Relaxed surfaces of PNi8Al2 (I4/mmm)

Miller indices refer to the conventional cell with roughly a = 3.6 Å, c = 18.9 Å. A slab's termination, or an adsorbate's site, needn't be the most stable one. Unless it was free, the lattice is the bulk crystal's, which may come from another functional.

A (001) slab (8 Al, 32 Ni and 4 P atoms), relaxed in r2SCAN:
44
Lattice="5.0669 0 0 0 5.0669 0 0 0 33.0521" pbc="T T F"
P 0 0 7.371
Ni 1.335 1.335 8.328
Ni 3.732 1.335 8.328
Ni 1.335 3.732 8.328
Ni 3.732 3.732 8.328
Ni 0 0 10.037
Al 2.533 0 10.006
Al 0 2.533 10.006
Ni 2.533 2.533 10.106
Ni 1.26 1.26 11.762
Ni 3.807 1.26 11.762
Ni 1.26 3.807 11.762
Ni 3.807 3.807 11.762
Ni 2.533 0 13.447
Ni 0 2.533 13.447
Al 0 0 13.498
Al 2.533 2.533 13.478
Ni 1.269 1.269 15.222
Ni 3.798 1.269 15.222
Ni 1.269 3.798 15.222
Ni 3.798 3.798 15.222
P 2.533 0 16.526
P 0 2.533 16.526
Ni 1.265 1.265 17.83
Ni 3.802 1.265 17.83
Ni 1.265 3.802 17.83
Ni 3.802 3.802 17.83
Al 0 0 19.574
Ni 2.533 0 19.605
Ni 0 2.533 19.605
Al 2.533 2.533 19.554
Ni 1.273 1.273 21.29
Ni 3.794 1.273 21.29
Ni 1.273 3.794 21.29
Ni 3.794 3.794 21.29
Ni 0 0 22.946
Al 2.533 0 23.046
Al 0 2.533 23.046
Ni 2.533 2.533 23.015
Ni 1.198 1.198 24.724
Ni 3.869 1.198 24.724
Ni 1.198 3.869 24.724
Ni 3.869 3.869 24.724
P 2.533 2.533 25.681

A (001) slab (4 Al, 16 Ni and 2 P atoms), relaxed in r2SCAN with the first 11 atoms held:
22
Lattice="3.5829 0 0 0 3.5829 0 0 0 31.7478" pbc="T T F"
Ni 1.791 0 11.758
Ni 0 1.791 11.758
Ni 1.791 1.791 13.445
Al 0 0 13.49
Ni 1.791 0 15.222
Ni 0 1.791 15.222
P 1.791 1.791 16.526
Ni 1.791 0 17.83
Ni 0 1.791 17.83
Al 0 0 19.562
Ni 1.791 1.791 19.607
P 0 0 7.06
Ni 1.791 0 8.284
Ni 0 1.791 8.284
Al 1.791 1.791 10.009
Ni 0 0 10.08
Ni 1.791 0 21.297
Ni 0 1.791 21.297
Ni 0 0 23.014
Al 1.791 1.791 23.029
Ni 1.791 0 24.66
Ni 0 1.791 24.66

A (116) slab (12 Al, 48 Ni and 6 P atoms), relaxed in r2SCAN:
66
Lattice="5.0669 0 0 0 12.1944 0 0 0 24.2412" pbc="T T F"
Al 0 3.924 7.045
P 0 0.024 7.104
Ni 1.282 1.855 7.07
Ni 3.785 1.855 7.07
Ni 2.533 3.989 7.162
Ni 1.271 6.081 7.226
Ni 3.796 6.081 7.226
Al 0 8.246 7.231
Ni 2.533 8.177 7.297
Ni 1.239 10.379 7.382
Ni 3.828 10.379 7.382
Ni 1.263 0.223 8.947
Ni 3.804 0.223 8.947
Ni 0 2.395 9.129
Al 2.533 2.359 9.094
P 2.533 10.628 9.118
Ni 1.262 4.503 9.155
Ni 3.805 4.503 9.155
Ni 0 6.641 9.207
Al 2.533 6.659 9.256
Ni 1.265 8.808 9.334
Ni 3.802 8.808 9.334
Ni 1.274 10.846 10.943
Ni 3.793 10.846 10.943
Al 0 0.782 11.017
Ni 2.533 0.826 11.072
Ni 1.27 2.946 11.149
Ni 3.797 2.946 11.149
P 0 9.045 11.125
Ni 2.533 5.05 11.203
Al 0 5.094 11.207
Ni 1.264 7.23 11.312
Ni 3.803 7.23 11.312
Ni 1.269 9.263 12.929
Ni 3.797 9.263 12.929
Ni 0 11.444 13.039
Al 2.533 11.4 13.034
Ni 1.263 1.353 13.093
Ni 3.804 1.353 13.093
P 2.533 7.449 13.116
Ni 0 3.473 13.169
Al 2.533 3.518 13.224
Ni 1.26 5.647 13.298
Ni 3.807 5.647 13.298
Ni 1.268 7.685 14.907
Ni 3.799 7.685 14.907
Al 0 9.835 14.985
Ni 2.533 9.852 15.034
Al 0 1.94 15.147
Ni 2.533 1.904 15.113
P 0 5.866 15.123
Ni 1.271 11.991 15.086
Ni 3.796 11.991 15.086
Ni 1.27 4.076 15.294
Ni 3.797 4.076 15.294
Ni 1.294 6.114 16.859
Ni 3.773 6.114 16.859
Ni 0 8.316 16.945
Al 2.533 8.247 17.011
Ni 1.262 10.413 17.015
Ni 3.804 10.413 17.015
Ni 0 0.31 17.079
P 2.533 4.275 17.138
Al 2.533 0.376 17.197
Ni 1.252 2.444 17.171
Ni 3.815 2.444 17.171

A (118) slab (12 Al, 48 Ni and 6 P atoms), relaxed in r2SCAN with the first 27 atoms held:
66
Lattice="5.0669 0 0 2.5335 13.9151 0 0 0 24.3153" pbc="T T F"
Ni 3.8 8.409 10.299
Ni 6.334 8.409 10.299
P 2.533 10.225 10.381
Ni 3.8 12.041 10.462
Ni 6.334 12.041 10.462
Al 5.067 0.235 10.855
Ni 2.533 0.266 10.888
Ni 1.267 2.345 11.249
Ni 3.8 2.345 11.249
Ni 2.533 4.424 11.609
Al 5.067 4.455 11.642
Ni 1.267 6.564 12.035
Ni 3.8 6.564 12.035
P 5.067 8.38 12.117
Ni 3.8 10.196 12.199
Ni 6.334 10.196 12.199
Ni 2.533 12.336 12.624
Al 5.067 12.305 12.591
Ni 1.267 0.5 12.985
Ni 3.8 0.5 12.985
Ni 5.067 2.579 13.345
Al 2.533 2.61 13.378
Ni 1.267 4.719 13.771
Ni 3.8 4.719 13.771
P 2.533 6.535 13.853
Ni 3.8 8.351 13.935
Ni 6.334 8.351 13.935
Ni 1.258 1.941 7.171
Ni 3.809 1.941 7.171
Al 5.067 3.978 7.366
Ni 2.533 3.985 7.455
Ni 1.283 6.036 7.832
Ni 3.784 6.036 7.832
Al 5.067 8.163 8.141
Ni 2.533 8.097 8.2
Ni 3.825 10.252 8.617
Ni 6.309 10.252 8.617
P 5.067 12.095 8.61
Ni 3.783 13.881 8.705
Ni 6.35 13.881 8.705
Al 2.533 2.04 9.164
Ni 5.067 2.06 9.177
Ni 1.266 4.17 9.523
Ni 3.801 4.17 9.523
Al 2.533 6.292 9.921
Ni 5.067 6.277 9.872
Al 2.533 10.471 14.31
Ni 5.067 10.479 14.353
Ni 3.809 12.589 14.733
Ni 6.325 12.589 14.733
Ni 2.533 0.78 15.046
Al 5.067 0.786 15.064
Ni 1.25 2.906 15.562
Ni 3.817 2.906 15.562
P 5.067 4.711 15.605
Ni 1.244 6.517 15.617
Ni 3.823 6.517 15.617
Ni 2.533 8.629 16.034
Al 5.067 8.572 16.097
Ni 3.798 10.66 16.39
Ni 6.336 10.66 16.39
Ni 2.533 12.649 16.759
Al 5.067 12.726 16.893
Ni 1.209 0.8 17.12
Ni 3.858 0.8 17.12
P 2.533 2.467 17.263

A (114) slab (20 Al, 80 Ni and 10 P atoms), relaxed in r2SCAN:
110
Lattice="10.1338 0 0 2.5335 10.7986 0 0 0 25.1663" pbc="T T F"
P 2.536 10.665 7.086
Ni 3.828 9.014 7.574
Ni 6.39 8.973 7.642
Ni 8.815 8.973 7.633
Ni 11.376 9.015 7.568
Al 2.534 6.914 7.798
Al 7.602 6.865 7.811
Ni 5.079 6.852 7.863
Ni 10.124 6.851 7.853
Ni 1.256 4.797 8.166
Ni 3.814 4.803 8.171
Ni 6.32 4.782 8.173
Ni 8.881 4.776 8.169
Al 2.557 2.665 8.389
Al 7.577 2.655 8.387
Ni 10.14 2.722 8.435
Ni 5.063 2.739 8.481
Ni 1.284 0.592 8.657
Ni 3.862 0.602 8.725
Ni 6.27 0.603 8.724
Ni 8.854 0.592 8.656
P 5.115 9.682 9.212
P 10.087 9.683 9.206
Ni 3.815 7.887 9.747
Ni 11.387 7.89 9.74
Ni 6.335 7.862 9.78
Ni 8.864 7.866 9.773
Ni 2.536 5.72 10.018
Ni 7.598 5.697 10.029
Al 5.067 5.745 10.072
Al 10.134 5.745 10.053
Ni 1.269 3.599 10.334
Ni 8.866 3.592 10.335
Ni 3.799 3.608 10.359
Ni 6.334 3.602 10.36
Al 10.135 1.48 10.614
Ni 2.531 1.528 10.679
Al 5.066 1.486 10.666
Ni 7.603 1.526 10.677
Ni 3.814 10.179 10.942
Ni 11.388 10.179 10.938
Ni 6.336 10.173 10.98
Ni 8.863 10.173 10.974
P 2.536 8.436 11.445
P 7.599 8.426 11.477
Ni 3.797 6.684 11.982
Ni 6.336 6.673 11.993
Ni 8.864 6.673 11.97
Ni 11.404 6.685 11.959
Ni 10.135 4.507 12.241
Ni 5.066 4.511 12.281
Al 7.601 4.546 12.267
Al 2.533 4.555 12.258
Ni 1.266 2.425 12.572
Ni 3.801 2.43 12.594
Ni 6.328 2.429 12.594
Ni 8.873 2.426 12.572
Al 2.534 0.3 12.908
Ni 5.065 0.348 12.925
Al 7.599 0.309 12.9
Ni 10.135 0.344 12.885
Ni 3.803 8.97 13.185
Ni 6.33 8.969 13.207
Ni 8.87 8.981 13.196
Ni 11.398 8.981 13.173
P 5.065 7.217 13.722
P 10.136 7.228 13.689
Ni 3.786 5.475 14.224
Ni 6.347 5.475 14.229
Ni 8.871 5.481 14.192
Ni 11.398 5.481 14.186
Ni 2.536 3.327 14.487
Ni 7.598 3.328 14.489
Al 10.135 3.369 14.501
Al 5.066 3.375 14.552
Ni 1.268 1.247 14.807
Ni 3.798 1.256 14.833
Ni 6.335 1.262 14.831
Ni 8.867 1.253 14.806
Al 2.534 9.909 15.094
Ni 5.064 9.934 15.148
Al 7.6 9.909 15.114
Ni 10.136 9.957 15.138
Ni 3.785 7.766 15.419
Ni 6.347 7.763 15.426
Ni 8.87 7.787 15.394
Ni 11.399 7.791 15.386
P 2.486 5.971 15.955
P 7.648 5.971 15.96
Ni 1.205 4.253 16.441
Ni 8.93 4.252 16.442
Ni 3.783 4.263 16.509
Ni 6.347 4.263 16.51
Ni 5.061 2.133 16.731
Ni 10.138 2.116 16.685
Al 2.51 2.19 16.777
Al 7.624 2.2 16.779
Ni 1.253 0.052 16.995
Ni 3.811 0.058 17
Ni 6.32 0.079 16.997
Ni 8.881 0.073 16.993
Ni 2.521 8.801 17.304
Ni 7.61 8.803 17.314
Al 5.066 8.739 17.368
Al 10.132 8.789 17.355
Ni 8.919 6.681 17.534
Ni 11.344 6.681 17.525
Ni 3.772 6.639 17.593
Ni 6.358 6.639 17.598
P 5.064 4.988 18.08
